Relaxed structures: Pm-3m LaAlO3(110) on R3m RbIO3(11-20)

3 cells of LaAlO3(110) on 2 of RbIO3(11-20), with [1-1-1] along [1-102]; the film is strained by −3.2% and −3.4% in the plane and +1.8% along its normal. The learned potential PET-MAD placed the film on the substrate, for up to three pairs of terminations. DFT then relaxed up to 6 Å on each side of the interface, with the rest of the substrate held and the rest of the film rigid, and the same atoms of each slab alone.

The interface (21 Al, 12 I, 21 La, 99 O and 12 Rb atoms), relaxed in r2SCAN+rVV10:
165
Lattice="0.0132 6.3239 0 -8.9367 0 0 0 0 51.2" pbc="T T F"
O -6.661 1.741 6.753
O -2.193 1.741 6.753
I -6.609 0.272 7.813
I -2.141 0.272 7.813
O -4.798 6.238 7.878
O -0.33 6.238 7.878
Rb -8.902 3.224 7.962
Rb -4.433 3.224 7.962
O -6.841 1.084 9.433
O -2.373 1.084 9.433
O -6.773 4.351 9.603
O -2.305 4.351 9.603
O -4.817 2.99 11.035
O -0.349 2.99 11.035
I -6.64 3.216 11.036
I -2.171 3.216 11.036
Rb -4.486 6.262 11.047
Rb -0.017 6.262 11.047
O -6.787 4.411 12.42
O -2.319 4.411 12.42
O -6.794 1.249 12.819
O -2.325 1.249 12.819
I -6.647 0.079 14.198
I -2.178 0.079 14.198
Rb -4.461 3.163 14.198
Rb 0.007 3.163 14.198
O -4.831 6.191 14.198
O -0.363 6.191 14.198
O -6.794 1.249 15.578
O -2.325 1.249 15.578
O -6.787 4.411 15.976
O -2.319 4.411 15.976
Rb -4.468 0.001 17.356
Rb 0.001 0.001 17.356
O -4.838 3.029 17.356
O -0.369 3.029 17.356
I -6.64 3.241 17.356
I -2.172 3.241 17.356
O -6.787 4.411 18.735
O -2.319 4.411 18.735
O -6.794 1.249 19.134
O -2.325 1.249 19.134
I -6.597 0.114 20.549
I -2.201 0.095 20.515
Rb -8.788 3.193 20.508
O -4.785 6.157 20.457
O -0.382 6.226 20.541
Rb -4.546 3.21 20.665
O -6.636 1.349 21.869
O -2.437 1.295 21.864
O -6.762 4.6 22.508
O -2.239 4.631 22.964
O -0.288 2.823 23.269
Rb -8.856 0.035 23.396
Rb -4.474 0.032 23.658
I -1.989 3.042 23.77
O -4.755 3.474 23.817
I -6.581 3.528 24.023
O -7.224 4.929 25.139
O -1.663 3.441 25.548
O -0.17 0.988 25.963
O -6.049 2.923 25.967
O -3.262 5.426 25.971
O -2.68 1.401 26.986
Al -1.02 2.248 27.024
Al -6.959 4.331 27.046
La -1.117 5.496 27.005
O -8.507 3.38 27.105
La -3.985 3.465 27.074
O -5.581 5.574 27.094
Al -3.992 0.151 27.222
La -7.114 1.22 27.208
O -7.831 5.489 28.344
O -4.811 1.306 28.394
O -1.824 3.416 28.376
O -0.429 1.291 28.542
O -6.275 3.441 28.512
O -3.297 5.551 28.593
Al -8.55 0.21 29.824
O -7.046 1.267 29.77
La -2.558 1.291 29.842
Al -5.537 2.331 29.807
La -8.534 3.394 29.777
O -4.036 3.376 29.821
Al -2.546 4.431 29.841
La -5.544 5.476 29.845
O -1.056 5.464 29.872
O -7.738 5.478 31.147
O -4.805 1.25 31.157
O -0.311 1.252 31.216
O -6.277 3.356 31.198
O -1.81 3.351 31.166
O -3.294 5.459 31.229
Al -4.06 0.215 32.549
La -7.037 1.268 32.549
O -2.569 1.268 32.549
Al -1.077 2.322 32.549
O -8.522 3.376 32.549
La -4.054 3.376 32.549
Al -7.03 4.43 32.549
O -5.539 5.484 32.549
La -1.07 5.484 32.549
O -4.803 1.268 33.908
O -0.335 1.268 33.908
O -6.288 3.376 33.908
O -1.819 3.376 33.908
O -7.773 5.484 33.908
O -3.305 5.484 33.908
Al -8.529 0.215 35.267
O -7.037 1.268 35.267
La -2.569 1.268 35.267
Al -5.545 2.322 35.267
La -8.522 3.376 35.267
O -4.054 3.376 35.267
Al -2.562 4.43 35.267
La -5.539 5.484 35.267
O -1.07 5.484 35.267
O -4.803 1.268 36.626
O -0.335 1.268 36.626
O -6.288 3.376 36.626
O -1.819 3.376 36.626
O -7.773 5.484 36.626
O -3.305 5.484 36.626
Al -4.06 0.215 37.984
La -7.037 1.268 37.984
O -2.569 1.268 37.984
Al -1.077 2.322 37.984
O -8.522 3.376 37.984
La -4.054 3.376 37.984
Al -7.03 4.43 37.984
O -5.539 5.484 37.984
La -1.07 5.484 37.984
O -0.318 1.245 39.305
O -6.271 3.353 39.305
O -3.288 5.461 39.305
O -4.791 1.251 39.361
O -1.808 3.359 39.361
O -7.761 5.467 39.361
Al -8.524 0.208 40.711
O -7.03 1.26 40.698
La -2.577 1.278 40.663
Al -5.54 2.316 40.711
La -8.53 3.386 40.663
O -4.046 3.368 40.698
Al -2.557 4.424 40.711
La -5.547 5.494 40.663
O -1.063 5.476 40.698
O -0.379 1.333 41.937
O -6.333 3.441 41.937
O -3.35 5.549 41.937
O -4.812 1.283 42.15
O -1.829 3.391 42.15
O -7.782 5.499 42.15
Al -3.981 0.103 43.387
Al -0.998 2.211 43.387
Al -6.951 4.319 43.387
La -7.063 1.306 43.472
La -4.079 3.414 43.472
La -1.096 5.522 43.472
O -2.674 1.419 43.637
O -8.627 3.526 43.637
O -5.644 5.634 43.637
O -0.147 1.008 44.486
O -6.101 3.116 44.486
O -3.118 5.224 44.486

The strained slab of Pm-3m LaAlO3(110) alone (21 Al, 21 La and 63 O atoms), relaxed in r2SCAN+rVV10:
105
Lattice="0.0132 6.3239 0 -8.9367 0 0 0 0 32" pbc="T T F"
O -0.21 0.906 6.767
O -6.163 3.013 6.767
O -3.18 5.121 6.767
O -2.723 1.3 7.636
O -8.677 3.409 7.635
O -5.693 5.516 7.635
La -7.108 1.185 7.748
La -4.125 3.293 7.749
La -1.142 5.401 7.748
Al -1.047 2.093 7.872
Al -7 4.201 7.872
Al -4.017 6.309 7.872
O -4.865 1.169 9.094
O -1.881 3.278 9.094
O -7.835 5.386 9.094
O -0.431 1.219 9.318
O -6.385 3.327 9.319
O -3.402 5.435 9.318
Al -8.576 0.095 10.545
Al -5.593 2.203 10.545
Al -2.609 4.311 10.545
O -7.08 1.143 10.555
La -2.628 1.165 10.581
La -8.581 3.273 10.581
O -4.097 3.251 10.554
La -5.598 5.381 10.581
O -1.113 5.359 10.555
O -4.839 1.132 11.89
O -1.856 3.24 11.89
O -7.809 5.348 11.89
O -0.367 1.127 11.96
O -6.32 3.235 11.96
O -3.337 5.343 11.96
Al -4.112 0.101 13.283
La -7.089 1.155 13.283
O -2.62 1.155 13.283
Al -1.129 2.209 13.283
O -8.574 3.263 13.283
La -4.106 3.263 13.283
Al -7.082 4.317 13.283
O -5.59 5.371 13.283
La -1.122 5.371 13.283
O -4.855 1.155 14.642
O -0.386 1.155 14.642
O -6.34 3.263 14.642
O -1.871 3.263 14.642
O -7.825 5.371 14.642
O -3.356 5.371 14.642
Al -8.581 0.101 16.001
O -7.089 1.155 16.001
La -2.62 1.155 16.001
Al -5.597 2.209 16.001
La -8.574 3.263 16.001
O -4.106 3.263 16.001
Al -2.614 4.317 16.001
La -5.59 5.371 16.001
O -1.122 5.371 16.001
O -4.855 1.155 17.36
O -0.386 1.155 17.36
O -6.34 3.263 17.36
O -1.871 3.263 17.36
O -7.825 5.371 17.36
O -3.356 5.371 17.36
Al -4.112 0.101 18.719
La -7.089 1.155 18.719
O -2.62 1.155 18.719
Al -1.129 2.209 18.719
O -8.574 3.263 18.719
La -4.106 3.263 18.719
Al -7.082 4.317 18.719
O -5.59 5.371 18.719
La -1.122 5.371 18.719
O -0.369 1.131 20.04
O -6.323 3.239 20.04
O -3.34 5.347 20.04
O -4.843 1.138 20.096
O -1.86 3.246 20.096
O -7.813 5.354 20.096
Al -8.575 0.095 21.445
O -7.081 1.147 21.432
La -2.629 1.165 21.397
Al -5.592 2.203 21.445
La -8.582 3.272 21.397
O -4.098 3.255 21.432
Al -2.609 4.311 21.445
La -5.599 5.38 21.397
O -1.115 5.363 21.432
O -0.431 1.22 22.671
O -6.385 3.328 22.671
O -3.401 5.436 22.671
O -4.864 1.169 22.884
O -1.881 3.277 22.884
O -7.834 5.385 22.884
Al -1.05 2.097 24.121
Al -7.003 4.205 24.121
Al -4.02 6.313 24.121
La -7.114 1.193 24.206
La -4.131 3.3 24.206
La -1.148 5.408 24.206
O -2.725 1.305 24.371
O -8.679 3.413 24.371
O -5.696 5.521 24.371
O -0.199 0.895 25.22
O -6.153 3.003 25.22
O -3.169 5.111 25.22
